Relaxed structures from a DFT study of an adlayer of CO on N-terminated ε-TaN(10-11)

They can include metastable forms and reference structures, such as a clean host or a free molecule. Learned potentials proposed many of the starting structures, and made any amorphous part.

A slab (CN48OTa48), relaxed in rev-vdW-DF2 with the first 56 atoms held:
98
Lattice="10.7408 0 0 0 10.4199 0 0 0 25" pbc="T T F"
N 3.712 1.023 6
N 9.083 3.628 6
N 3.712 6.233 6
N 9.083 8.838 6
Ta 5.541 0 6.553
Ta 0.17 2.605 6.553
Ta 5.541 5.21 6.553
Ta 0.17 7.815 6.553
Ta 2.224 0 6.961
N 7.594 0.559 6.961
Ta 7.594 2.605 6.961
N 2.224 3.164 6.961
Ta 2.224 5.21 6.961
N 7.594 5.769 6.961
Ta 7.594 7.815 6.961
N 2.224 8.374 6.961
Ta 9.648 0 7.369
Ta 4.277 2.605 7.369
Ta 9.648 5.21 7.369
Ta 4.277 7.815 7.369
N 0.735 1.023 7.922
N 6.106 3.628 7.922
N 0.735 6.233 7.922
N 6.106 8.838 7.922
N 5.292 1.023 8.447
N 10.662 3.628 8.447
N 5.292 6.233 8.447
N 10.662 8.838 8.447
Ta 7.12 0 9
Ta 1.75 2.605 9
Ta 7.12 5.21 9
Ta 1.75 7.815 9
Ta 3.803 0 9.408
N 9.174 0.559 9.408
Ta 9.174 2.605 9.408
N 3.803 3.164 9.408
Ta 3.803 5.21 9.408
N 9.174 5.769 9.408
Ta 9.174 7.815 9.408
N 3.803 8.374 9.408
Ta 0.486 0 9.816
Ta 5.857 2.605 9.816
Ta 0.486 5.21 9.816
Ta 5.857 7.815 9.816
N 2.315 1.023 10.369
N 7.685 3.628 10.369
N 2.315 6.233 10.369
N 7.685 8.838 10.369
N 6.872 1.023 10.894
N 1.501 3.628 10.894
N 6.872 6.233 10.894
N 1.501 8.838 10.894
Ta 8.7 0 11.447
Ta 3.33 2.605 11.447
Ta 8.7 5.21 11.447
Ta 3.33 7.815 11.447
Ta 5.387 5.197 11.847
Ta 0.022 7.797 11.849
N 0.003 0.552 11.858
Ta 0.01 2.598 11.86
N 5.388 3.159 11.857
N 0.014 5.76 11.855
N 5.38 8.367 11.857
Ta 5.391 10.407 11.856
Ta 7.453 2.611 12.278
Ta 2.067 5.207 12.263
Ta 7.435 7.81 12.267
Ta 2.063 10.414 12.269
N 3.904 1.02 12.797
N 9.268 3.653 12.782
N 3.902 6.23 12.796
N 9.275 8.83 12.795
N 8.411 0.983 13.341
N 3.045 3.604 13.334
N 8.411 6.206 13.337
N 3.042 8.813 13.339
Ta 10.347 0.006 13.931
Ta 4.992 2.628 13.932
Ta 10.354 5.197 13.924
Ta 4.979 7.834 13.936
N 1.638 0.585 14.327
Ta 1.498 2.597 14.261
N 6.986 3.215 14.306
Ta 6.856 5.208 14.266
N 1.63 5.795 14.311
Ta 1.489 7.803 14.264
N 7.006 8.402 14.328
Ta 6.859 10.412 14.274
Ta 3.732 0.032 14.598
Ta 3.726 5.241 14.596
Ta 9.099 7.832 14.593
Ta 9.095 2.541 14.666
N 0.024 3.569 15.137
N 5.365 0.99 15.156
N 5.363 6.191 15.158
N 10.739 8.783 15.158
C 8.923 1.33 16.404
O 8.904 0.741 17.413

A slab (CN48OTa48), relaxed in rev-vdW-DF2 with the first 56 atoms held:
98
Lattice="10.7408 0 0 0 10.4199 0 0 0 25" pbc="T T F"
N 3.712 1.023 6
N 9.083 3.628 6
N 3.712 6.233 6
N 9.083 8.838 6
Ta 5.541 0 6.553
Ta 0.17 2.605 6.553
Ta 5.541 5.21 6.553
Ta 0.17 7.815 6.553
Ta 2.224 0 6.961
N 7.594 0.559 6.961
Ta 7.594 2.605 6.961
N 2.224 3.164 6.961
Ta 2.224 5.21 6.961
N 7.594 5.769 6.961
Ta 7.594 7.815 6.961
N 2.224 8.374 6.961
Ta 9.648 0 7.369
Ta 4.277 2.605 7.369
Ta 9.648 5.21 7.369
Ta 4.277 7.815 7.369
N 0.735 1.023 7.922
N 6.106 3.628 7.922
N 0.735 6.233 7.922
N 6.106 8.838 7.922
N 5.292 1.023 8.447
N 10.662 3.628 8.447
N 5.292 6.233 8.447
N 10.662 8.838 8.447
Ta 7.12 0 9
Ta 1.75 2.605 9
Ta 7.12 5.21 9
Ta 1.75 7.815 9
Ta 3.803 0 9.408
N 9.174 0.559 9.408
Ta 9.174 2.605 9.408
N 3.803 3.164 9.408
Ta 3.803 5.21 9.408
N 9.174 5.769 9.408
Ta 9.174 7.815 9.408
N 3.803 8.374 9.408
Ta 0.486 0 9.816
Ta 5.857 2.605 9.816
Ta 0.486 5.21 9.816
Ta 5.857 7.815 9.816
N 2.315 1.023 10.369
N 7.685 3.628 10.369
N 2.315 6.233 10.369
N 7.685 8.838 10.369
N 6.872 1.023 10.894
N 1.501 3.628 10.894
N 6.872 6.233 10.894
N 1.501 8.838 10.894
Ta 8.7 0 11.447
Ta 3.33 2.605 11.447
Ta 8.7 5.21 11.447
Ta 3.33 7.815 11.447
Ta 0.016 2.599 11.849
Ta 5.394 5.187 11.847
Ta 0.01 7.811 11.84
N 0.011 0.559 11.855
N 5.379 3.147 11.86
N 0.011 5.771 11.859
N 5.378 8.364 11.86
Ta 5.388 10.408 11.86
Ta 2.062 0.012 12.269
Ta 7.436 2.6 12.26
Ta 2.065 5.208 12.267
Ta 7.433 7.809 12.276
N 3.886 1.017 12.812
N 9.269 3.63 12.792
N 3.916 6.216 12.808
N 9.282 8.834 12.801
N 8.42 1.007 13.328
N 3.054 3.611 13.345
N 8.411 6.21 13.341
N 3.055 8.829 13.286
Ta 10.363 0.003 13.944
Ta 4.965 2.585 13.941
Ta 10.343 5.244 13.93
Ta 4.968 7.794 13.937
Ta 6.877 0.011 14.255
N 1.605 0.62 14.306
Ta 1.481 2.623 14.259
N 6.994 3.166 14.318
Ta 6.865 5.182 14.256
N 1.637 5.771 14.319
N 7.001 8.417 14.323
Ta 1.603 7.821 14.422
Ta 9.086 2.647 14.594
Ta 3.684 5.245 14.623
Ta 9.12 7.863 14.615
Ta 3.65 10.379 14.636
N 5.367 0.939 15.136
N 5.394 6.141 15.14
N 10.726 3.587 15.161
N 10.721 8.816 15.195
C 3.184 8.105 15.694
O 4.375 8.729 15.799

A slab (CN48OTa48), relaxed in rev-vdW-DF2 with the first 56 atoms held:
98
Lattice="10.7408 0 0 0 10.4199 0 0 0 25" pbc="T T F"
N 3.712 1.023 6
N 9.083 3.628 6
N 3.712 6.233 6
N 9.083 8.838 6
Ta 5.541 0 6.553
Ta 0.17 2.605 6.553
Ta 5.541 5.21 6.553
Ta 0.17 7.815 6.553
Ta 2.224 0 6.961
N 7.594 0.559 6.961
Ta 7.594 2.605 6.961
N 2.224 3.164 6.961
Ta 2.224 5.21 6.961
N 7.594 5.769 6.961
Ta 7.594 7.815 6.961
N 2.224 8.374 6.961
Ta 9.648 0 7.369
Ta 4.277 2.605 7.369
Ta 9.648 5.21 7.369
Ta 4.277 7.815 7.369
N 0.735 1.023 7.922
N 6.106 3.628 7.922
N 0.735 6.233 7.922
N 6.106 8.838 7.922
N 5.292 1.023 8.447
N 10.662 3.628 8.447
N 5.292 6.233 8.447
N 10.662 8.838 8.447
Ta 7.12 0 9
Ta 1.75 2.605 9
Ta 7.12 5.21 9
Ta 1.75 7.815 9
Ta 3.803 0 9.408
N 9.174 0.559 9.408
Ta 9.174 2.605 9.408
N 3.803 3.164 9.408
Ta 3.803 5.21 9.408
N 9.174 5.769 9.408
Ta 9.174 7.815 9.408
N 3.803 8.374 9.408
Ta 0.486 0 9.816
Ta 5.857 2.605 9.816
Ta 0.486 5.21 9.816
Ta 5.857 7.815 9.816
N 2.315 1.023 10.369
N 7.685 3.628 10.369
N 2.315 6.233 10.369
N 7.685 8.838 10.369
N 6.872 1.023 10.894
N 1.501 3.628 10.894
N 6.872 6.233 10.894
N 1.501 8.838 10.894
Ta 8.7 0 11.447
Ta 3.33 2.605 11.447
Ta 8.7 5.21 11.447
Ta 3.33 7.815 11.447
Ta 5.384 5.209 11.845
Ta 0.027 7.792 11.846
N 0.005 0.548 11.867
Ta 0.013 2.59 11.862
N 5.379 3.166 11.856
N 0.013 5.754 11.853
N 5.383 8.374 11.86
Ta 5.394 10.413 11.863
Ta 7.429 2.625 12.255
Ta 2.067 5.199 12.259
Ta 7.437 7.815 12.275
Ta 2.051 10.416 12.278
N 3.903 1.021 12.801
N 9.256 3.64 12.79
N 3.899 6.237 12.795
N 9.291 8.822 12.822
N 8.394 1.016 13.286
N 3.046 3.603 13.328
N 8.417 6.215 13.323
N 3.049 8.82 13.331
Ta 4.987 2.635 13.942
Ta 10.345 5.184 13.923
Ta 4.98 7.857 13.939
Ta 10.302 10.404 14.01
Ta 1.521 7.754 14.244
N 1.628 0.591 14.335
Ta 1.494 2.602 14.26
N 6.969 3.256 14.277
Ta 6.846 5.241 14.262
N 1.631 5.742 14.317
N 7.021 8.418 14.348
Ta 6.902 0.016 14.358
Ta 3.738 0.042 14.605
Ta 9.047 2.559 14.616
Ta 3.726 5.244 14.592
Ta 9.109 7.777 14.611
N 10.726 3.534 15.146
N 0.046 8.661 15.136
N 5.338 1.008 15.174
N 5.352 6.21 15.163
C 9.172 0.5 15.677
O 8.135 1.238 16.03

A slab (CN48OTa48), relaxed in rev-vdW-DF2 with the first 56 atoms held:
98
Lattice="10.7408 0 0 0 10.4199 0 0 0 25" pbc="T T F"
N 3.712 1.023 6
N 9.083 3.628 6
N 3.712 6.233 6
N 9.083 8.838 6
Ta 5.541 0 6.553
Ta 0.17 2.605 6.553
Ta 5.541 5.21 6.553
Ta 0.17 7.815 6.553
Ta 2.224 0 6.961
N 7.594 0.559 6.961
Ta 7.594 2.605 6.961
N 2.224 3.164 6.961
Ta 2.224 5.21 6.961
N 7.594 5.769 6.961
Ta 7.594 7.815 6.961
N 2.224 8.374 6.961
Ta 9.648 0 7.369
Ta 4.277 2.605 7.369
Ta 9.648 5.21 7.369
Ta 4.277 7.815 7.369
N 0.735 1.023 7.922
N 6.106 3.628 7.922
N 0.735 6.233 7.922
N 6.106 8.838 7.922
N 5.292 1.023 8.447
N 10.662 3.628 8.447
N 5.292 6.233 8.447
N 10.662 8.838 8.447
Ta 7.12 0 9
Ta 1.75 2.605 9
Ta 7.12 5.21 9
Ta 1.75 7.815 9
Ta 3.803 0 9.408
N 9.174 0.559 9.408
Ta 9.174 2.605 9.408
N 3.803 3.164 9.408
Ta 3.803 5.21 9.408
N 9.174 5.769 9.408
Ta 9.174 7.815 9.408
N 3.803 8.374 9.408
Ta 0.486 0 9.816
Ta 5.857 2.605 9.816
Ta 0.486 5.21 9.816
Ta 5.857 7.815 9.816
N 2.315 1.023 10.369
N 7.685 3.628 10.369
N 2.315 6.233 10.369
N 7.685 8.838 10.369
N 6.872 1.023 10.894
N 1.501 3.628 10.894
N 6.872 6.233 10.894
N 1.501 8.838 10.894
Ta 8.7 0 11.447
Ta 3.33 2.605 11.447
Ta 8.7 5.21 11.447
Ta 3.33 7.815 11.447
Ta 5.397 5.184 11.845
Ta 10.739 7.808 11.825
N 0.012 0.554 11.856
Ta 0.021 2.594 11.851
N 5.377 3.145 11.858
N 0.012 5.765 11.851
N 5.38 8.372 11.852
Ta 5.388 10.415 11.863
Ta 2.065 0.009 12.267
Ta 7.436 2.597 12.26
Ta 2.08 5.194 12.27
Ta 7.439 7.816 12.267
N 3.89 1.02 12.815
N 9.268 3.624 12.791
N 3.933 6.224 12.814
N 9.284 8.836 12.793
N 8.429 1.006 13.319
N 8.409 6.215 13.332
N 3.043 8.835 13.319
N 3.063 3.625 13.405
Ta 10.36 0.006 13.937
Ta 4.968 2.574 13.94
Ta 10.318 5.238 13.92
Ta 5.01 7.809 13.918
Ta 6.89 5.153 14.239
Ta 6.889 0.024 14.256
N 1.633 0.596 14.325
Ta 1.488 2.616 14.266
N 6.993 3.126 14.324
N 1.576 5.796 14.264
Ta 1.517 7.789 14.32
N 7.021 8.443 14.313
Ta 9.094 2.634 14.592
Ta 9.107 7.86 14.61
Ta 3.66 10.386 14.639
Ta 3.674 5.431 14.706
N 10.736 3.594 15.149
N 5.499 6.168 15.12
N 5.357 0.925 15.151
N 10.73 8.797 15.181
C 3.275 7.57 15.536
O 4.234 8.588 15.73

A slab (CN48OTa48), relaxed in rev-vdW-DF2 with the first 56 atoms held:
98
Lattice="10.7408 0 0 0 10.4199 0 0 0 25" pbc="T T F"
N 3.712 1.023 6
N 9.083 3.628 6
N 3.712 6.233 6
N 9.083 8.838 6
Ta 5.541 0 6.553
Ta 0.17 2.605 6.553
Ta 5.541 5.21 6.553
Ta 0.17 7.815 6.553
Ta 2.224 0 6.961
N 7.594 0.559 6.961
Ta 7.594 2.605 6.961
N 2.224 3.164 6.961
Ta 2.224 5.21 6.961
N 7.594 5.769 6.961
Ta 7.594 7.815 6.961
N 2.224 8.374 6.961
Ta 9.648 0 7.369
Ta 4.277 2.605 7.369
Ta 9.648 5.21 7.369
Ta 4.277 7.815 7.369
N 0.735 1.023 7.922
N 6.106 3.628 7.922
N 0.735 6.233 7.922
N 6.106 8.838 7.922
N 5.292 1.023 8.447
N 10.662 3.628 8.447
N 5.292 6.233 8.447
N 10.662 8.838 8.447
Ta 7.12 0 9
Ta 1.75 2.605 9
Ta 7.12 5.21 9
Ta 1.75 7.815 9
Ta 3.803 0 9.408
N 9.174 0.559 9.408
Ta 9.174 2.605 9.408
N 3.803 3.164 9.408
Ta 3.803 5.21 9.408
N 9.174 5.769 9.408
Ta 9.174 7.815 9.408
N 3.803 8.374 9.408
Ta 0.486 0 9.816
Ta 5.857 2.605 9.816
Ta 0.486 5.21 9.816
Ta 5.857 7.815 9.816
N 2.315 1.023 10.369
N 7.685 3.628 10.369
N 2.315 6.233 10.369
N 7.685 8.838 10.369
N 6.872 1.023 10.894
N 1.501 3.628 10.894
N 6.872 6.233 10.894
N 1.501 8.838 10.894
Ta 8.7 0 11.447
Ta 3.33 2.605 11.447
Ta 8.7 5.21 11.447
Ta 3.33 7.815 11.447
N 5.385 3.166 11.849
Ta 5.384 5.208 11.848
Ta 5.386 10.413 11.839
N 0.012 0.553 11.854
Ta 0.006 2.599 11.852
N 0.01 5.751 11.861
Ta 0.023 7.792 11.851
N 5.383 8.376 11.86
Ta 7.445 2.614 12.264
Ta 2.064 5.201 12.264
Ta 7.436 7.814 12.274
Ta 2.072 10.418 12.27
N 3.913 1.022 12.796
N 9.256 3.631 12.814
N 3.897 6.238 12.795
N 9.28 8.827 12.79
N 8.411 0.995 13.283
N 3.04 3.6 13.344
N 8.423 6.21 13.342
N 3.044 8.816 13.34
Ta 4.994 2.619 13.934
Ta 10.352 5.183 13.935
Ta 4.986 7.86 13.94
Ta 10.351 10.41 13.921
N 1.632 0.595 14.32
Ta 1.456 2.602 14.26
N 6.979 3.239 14.29
Ta 6.841 5.237 14.254
N 1.623 5.781 14.318
Ta 1.496 7.8 14.263
N 7.037 8.375 14.372
Ta 7.002 0.03 14.469
Ta 3.76 0.047 14.606
Ta 3.716 5.252 14.59
Ta 9.074 7.855 14.604
Ta 8.994 2.523 14.712
N 0.014 8.784 15.145
N 5.346 1.032 15.185
N 10.715 3.533 15.154
N 5.349 6.199 15.16
C 8.095 0.934 15.994
O 8.485 1.87 16.736

A slab (C4N48O4Ta48), relaxed in rev-vdW-DF2 with the first 56 atoms held:
104
Lattice="10.7408 0 0 0 10.4199 0 0 0 25" pbc="T T F"
N 3.712 1.023 6
N 9.083 3.628 6
N 3.712 6.233 6
N 9.083 8.838 6
Ta 5.541 0 6.553
Ta 0.17 2.605 6.553
Ta 5.541 5.21 6.553
Ta 0.17 7.815 6.553
Ta 2.224 0 6.961
N 7.594 0.559 6.961
Ta 7.594 2.605 6.961
N 2.224 3.164 6.961
Ta 2.224 5.21 6.961
N 7.594 5.769 6.961
Ta 7.594 7.815 6.961
N 2.224 8.374 6.961
Ta 9.648 0 7.369
Ta 4.277 2.605 7.369
Ta 9.648 5.21 7.369
Ta 4.277 7.815 7.369
N 0.735 1.023 7.922
N 6.106 3.628 7.922
N 0.735 6.233 7.922
N 6.106 8.838 7.922
N 5.292 1.023 8.447
N 10.662 3.628 8.447
N 5.292 6.233 8.447
N 10.662 8.838 8.447
Ta 7.12 0 9
Ta 1.75 2.605 9
Ta 7.12 5.21 9
Ta 1.75 7.815 9
Ta 3.803 0 9.408
N 9.174 0.559 9.408
Ta 9.174 2.605 9.408
N 3.803 3.164 9.408
Ta 3.803 5.21 9.408
N 9.174 5.769 9.408
Ta 9.174 7.815 9.408
N 3.803 8.374 9.408
Ta 0.486 0 9.816
Ta 5.857 2.605 9.816
Ta 0.486 5.21 9.816
Ta 5.857 7.815 9.816
N 2.315 1.023 10.369
N 7.685 3.628 10.369
N 2.315 6.233 10.369
N 7.685 8.838 10.369
N 6.872 1.023 10.894
N 1.501 3.628 10.894
N 6.872 6.233 10.894
N 1.501 8.838 10.894
Ta 8.7 0 11.447
Ta 3.33 2.605 11.447
Ta 8.7 5.21 11.447
Ta 3.33 7.815 11.447
N 0.013 0.554 11.857
Ta 0.009 2.6 11.857
N 5.384 3.159 11.857
Ta 5.38 5.205 11.857
N 0.013 5.764 11.857
Ta 0.009 7.81 11.857
N 5.384 8.369 11.857
Ta 5.38 10.415 11.857
Ta 2.079 0.001 12.275
Ta 7.449 2.606 12.275
Ta 2.079 5.211 12.275
Ta 7.449 7.816 12.275
N 3.896 1.041 12.781
N 9.266 3.646 12.781
N 3.896 6.251 12.781
N 9.266 8.856 12.781
N 8.411 0.975 13.34
N 3.041 3.579 13.34
N 8.411 6.184 13.34
N 3.041 8.789 13.34
Ta 4.987 2.588 13.922
Ta 10.357 5.192 13.922
Ta 4.987 7.798 13.922
Ta 10.357 10.402 13.922
N 1.619 0.592 14.299
Ta 1.477 2.589 14.258
N 6.989 3.197 14.299
Ta 6.847 5.194 14.258
N 1.619 5.802 14.299
Ta 1.477 7.799 14.258
N 6.989 8.407 14.299
Ta 6.847 10.404 14.258
Ta 9.088 2.529 14.665
Ta 3.718 5.134 14.665
Ta 9.089 7.739 14.665
Ta 3.718 10.344 14.665
N 5.362 0.957 15.142
N 10.732 3.562 15.142
N 5.362 6.167 15.142
N 10.732 8.772 15.142
C 8.86 1.418 16.479
C 3.489 4.022 16.479
C 8.859 6.628 16.479
C 3.489 9.233 16.479
O 8.799 0.878 17.505
O 3.429 3.482 17.504
O 8.798 6.089 17.505
O 3.428 8.694 17.504

A slab (C4N48O4Ta48), relaxed in rev-vdW-DF2 with the first 56 atoms held:
104
Lattice="10.7408 0 0 0 10.4199 0 0 0 25" pbc="T T F"
N 3.712 1.023 6
N 9.083 3.628 6
N 3.712 6.233 6
N 9.083 8.838 6
Ta 5.541 0 6.553
Ta 0.17 2.605 6.553
Ta 5.541 5.21 6.553
Ta 0.17 7.815 6.553
Ta 2.224 0 6.961
N 7.594 0.559 6.961
Ta 7.594 2.605 6.961
N 2.224 3.164 6.961
Ta 2.224 5.21 6.961
N 7.594 5.769 6.961
Ta 7.594 7.815 6.961
N 2.224 8.374 6.961
Ta 9.648 0 7.369
Ta 4.277 2.605 7.369
Ta 9.648 5.21 7.369
Ta 4.277 7.815 7.369
N 0.735 1.023 7.922
N 6.106 3.628 7.922
N 0.735 6.233 7.922
N 6.106 8.838 7.922
N 5.292 1.023 8.447
N 10.662 3.628 8.447
N 5.292 6.233 8.447
N 10.662 8.838 8.447
Ta 7.12 0 9
Ta 1.75 2.605 9
Ta 7.12 5.21 9
Ta 1.75 7.815 9
Ta 3.803 0 9.408
N 9.174 0.559 9.408
Ta 9.174 2.605 9.408
N 3.803 3.164 9.408
Ta 3.803 5.21 9.408
N 9.174 5.769 9.408
Ta 9.174 7.815 9.408
N 3.803 8.374 9.408
Ta 0.486 0 9.816
Ta 5.857 2.605 9.816
Ta 0.486 5.21 9.816
Ta 5.857 7.815 9.816
N 2.315 1.023 10.369
N 7.685 3.628 10.369
N 2.315 6.233 10.369
N 7.685 8.838 10.369
N 6.872 1.023 10.894
N 1.501 3.628 10.894
N 6.872 6.233 10.894
N 1.501 8.838 10.894
Ta 8.7 0 11.447
Ta 3.33 2.605 11.447
Ta 8.7 5.21 11.447
Ta 3.33 7.815 11.447
N 0.005 0.564 11.856
Ta 0.007 2.61 11.855
N 5.383 3.152 11.855
Ta 5.385 5.198 11.852
N 0.015 5.771 11.86
Ta 0.012 7.813 11.866
N 5.386 8.363 11.867
Ta 5.382 10.405 11.859
Ta 2.056 0.015 12.253
Ta 7.45 2.598 12.27
Ta 2.08 5.213 12.279
Ta 7.436 7.819 12.287
N 3.885 1.03 12.79
N 9.262 3.652 12.783
N 3.91 6.243 12.794
N 9.267 8.857 12.785
N 8.41 0.972 13.338
N 3.051 3.591 13.326
N 8.418 6.195 13.335
N 3.021 8.825 13.28
Ta 4.986 2.565 13.919
Ta 10.359 5.21 13.923
Ta 10.355 10.409 13.93
Ta 4.927 7.765 14.008
Ta 6.88 5.145 14.24
N 1.602 0.632 14.274
Ta 1.475 2.623 14.255
N 6.983 3.145 14.3
N 1.628 5.806 14.312
Ta 1.53 7.814 14.342
N 6.979 8.411 14.306
Ta 6.846 10.402 14.256
Ta 3.676 10.361 14.616
Ta 9.087 2.531 14.663
Ta 3.709 5.09 14.682
Ta 9.107 7.75 14.668
N 5.332 0.921 15.15
N 10.721 3.573 15.145
N 5.408 6.042 15.117
N 10.715 8.79 15.157
C 3.797 8.306 15.662
O 2.782 9.039 16.047
C 8.857 1.406 16.467
C 3.426 3.994 16.487
C 8.921 6.589 16.461
O 8.789 0.854 17.486
O 3.325 3.452 17.509
O 8.889 6.03 17.477

A slab (C4N48O4Ta48), relaxed in rev-vdW-DF2 with the first 56 atoms held:
104
Lattice="10.7408 0 0 0 10.4199 0 0 0 25" pbc="T T F"
N 3.712 1.023 6
N 9.083 3.628 6
N 3.712 6.233 6
N 9.083 8.838 6
Ta 5.541 0 6.553
Ta 0.17 2.605 6.553
Ta 5.541 5.21 6.553
Ta 0.17 7.815 6.553
Ta 2.224 0 6.961
N 7.594 0.559 6.961
Ta 7.594 2.605 6.961
N 2.224 3.164 6.961
Ta 2.224 5.21 6.961
N 7.594 5.769 6.961
Ta 7.594 7.815 6.961
N 2.224 8.374 6.961
Ta 9.648 0 7.369
Ta 4.277 2.605 7.369
Ta 9.648 5.21 7.369
Ta 4.277 7.815 7.369
N 0.735 1.023 7.922
N 6.106 3.628 7.922
N 0.735 6.233 7.922
N 6.106 8.838 7.922
N 5.292 1.023 8.447
N 10.662 3.628 8.447
N 5.292 6.233 8.447
N 10.662 8.838 8.447
Ta 7.12 0 9
Ta 1.75 2.605 9
Ta 7.12 5.21 9
Ta 1.75 7.815 9
Ta 3.803 0 9.408
N 9.174 0.559 9.408
Ta 9.174 2.605 9.408
N 3.803 3.164 9.408
Ta 3.803 5.21 9.408
N 9.174 5.769 9.408
Ta 9.174 7.815 9.408
N 3.803 8.374 9.408
Ta 0.486 0 9.816
Ta 5.857 2.605 9.816
Ta 0.486 5.21 9.816
Ta 5.857 7.815 9.816
N 2.315 1.023 10.369
N 7.685 3.628 10.369
N 2.315 6.233 10.369
N 7.685 8.838 10.369
N 6.872 1.023 10.894
N 1.501 3.628 10.894
N 6.872 6.233 10.894
N 1.501 8.838 10.894
Ta 8.7 0 11.447
Ta 3.33 2.605 11.447
Ta 8.7 5.21 11.447
Ta 3.33 7.815 11.447
N 0.009 0.559 11.858
Ta 0.009 2.605 11.856
N 5.385 3.158 11.852
Ta 5.381 5.204 11.853
N 0.013 5.764 11.856
Ta 0.011 7.808 11.861
N 5.382 8.363 11.867
Ta 5.383 10.405 11.859
Ta 2.063 0.014 12.259
Ta 7.452 2.599 12.269
Ta 2.078 5.207 12.275
Ta 7.431 7.819 12.288
N 3.888 1.037 12.78
N 9.264 3.648 12.781
N 3.901 6.243 12.796
N 9.267 8.856 12.784
N 8.414 0.971 13.335
N 3.049 3.588 13.325
N 8.416 6.196 13.334
N 3.019 8.816 13.316
Ta 4.993 2.576 13.911
Ta 10.354 5.196 13.921
Ta 10.364 10.406 13.926
Ta 4.919 7.769 14.021
Ta 6.875 5.156 14.247
N 1.616 0.623 14.29
Ta 1.479 2.617 14.259
N 6.989 3.157 14.296
N 1.618 5.784 14.302
Ta 1.491 7.783 14.277
N 6.982 8.408 14.31
Ta 6.856 10.399 14.252
Ta 3.701 10.395 14.626
Ta 9.087 2.526 14.663
Ta 3.708 5.091 14.679
Ta 9.101 7.742 14.664
N 5.359 0.943 15.139
N 10.722 3.566 15.145
N 5.401 6.05 15.129
N -0.001 8.769 15.143
C 3.938 8.434 15.739
O 3.134 9.219 16.328
C 8.838 1.414 16.473
C 3.403 4.019 16.5
C 8.935 6.599 16.466
O 8.76 0.871 17.496
O 3.292 3.498 17.532
O 8.915 6.048 17.487

A slab (C4N48O4Ta48), relaxed in rev-vdW-DF2 with the first 56 atoms held:
104
Lattice="10.7408 0 0 0 10.4199 0 0 0 25" pbc="T T F"
N 3.712 1.023 6
N 9.083 3.628 6
N 3.712 6.233 6
N 9.083 8.838 6
Ta 5.541 0 6.553
Ta 0.17 2.605 6.553
Ta 5.541 5.21 6.553
Ta 0.17 7.815 6.553
Ta 2.224 0 6.961
N 7.594 0.559 6.961
Ta 7.594 2.605 6.961
N 2.224 3.164 6.961
Ta 2.224 5.21 6.961
N 7.594 5.769 6.961
Ta 7.594 7.815 6.961
N 2.224 8.374 6.961
Ta 9.648 0 7.369
Ta 4.277 2.605 7.369
Ta 9.648 5.21 7.369
Ta 4.277 7.815 7.369
N 0.735 1.023 7.922
N 6.106 3.628 7.922
N 0.735 6.233 7.922
N 6.106 8.838 7.922
N 5.292 1.023 8.447
N 10.662 3.628 8.447
N 5.292 6.233 8.447
N 10.662 8.838 8.447
Ta 7.12 0 9
Ta 1.75 2.605 9
Ta 7.12 5.21 9
Ta 1.75 7.815 9
Ta 3.803 0 9.408
N 9.174 0.559 9.408
Ta 9.174 2.605 9.408
N 3.803 3.164 9.408
Ta 3.803 5.21 9.408
N 9.174 5.769 9.408
Ta 9.174 7.815 9.408
N 3.803 8.374 9.408
Ta 0.486 0 9.816
Ta 5.857 2.605 9.816
Ta 0.486 5.21 9.816
Ta 5.857 7.815 9.816
N 2.315 1.023 10.369
N 7.685 3.628 10.369
N 2.315 6.233 10.369
N 7.685 8.838 10.369
N 6.872 1.023 10.894
N 1.501 3.628 10.894
N 6.872 6.233 10.894
N 1.501 8.838 10.894
Ta 8.7 0 11.447
Ta 3.33 2.605 11.447
Ta 8.7 5.21 11.447
Ta 3.33 7.815 11.447
N 0.014 5.763 11.85
N 0.008 0.555 11.87
Ta 0.011 2.597 11.858
N 5.382 3.161 11.853
Ta 5.38 5.209 11.852
Ta 0.009 7.808 11.856
N 5.381 8.362 11.865
Ta 5.384 10.403 11.86
Ta 2.043 0.015 12.274
Ta 7.439 2.61 12.254
Ta 2.081 5.202 12.268
Ta 7.431 7.816 12.286
N 3.889 1.036 12.782
N 9.257 3.644 12.781
N 3.899 6.243 12.796
N 9.271 8.85 12.8
N 8.396 0.995 13.323
N 3.055 3.584 13.318
N 8.42 6.201 13.318
N 3.024 8.825 13.315
Ta 5.004 2.58 13.911
Ta 10.361 5.188 13.908
Ta 4.918 7.765 14.017
Ta 10.3 10.382 14.026
Ta 6.874 5.181 14.245
N 1.617 0.631 14.303
Ta 1.49 2.617 14.253
N 6.992 3.186 14.29
N 1.621 5.745 14.298
Ta 1.517 7.745 14.256
N 6.98 8.386 14.307
Ta 6.862 10.38 14.252
Ta 9.075 2.583 14.634
Ta 3.708 10.404 14.631
Ta 3.71 5.08 14.677
Ta 9.096 7.699 14.676
N 5.372 0.934 15.138
N 10.725 3.562 15.142
N 5.393 6.055 15.137
N 0.043 8.652 15.127
C 3.956 8.45 15.742
C 9.376 0.655 15.767
O 8.626 1.446 16.403
O 3.201 9.245 16.37
C 3.392 3.985 16.478
C 8.866 6.613 16.501
O 3.268 3.453 17.504
O 8.799 6.085 17.532
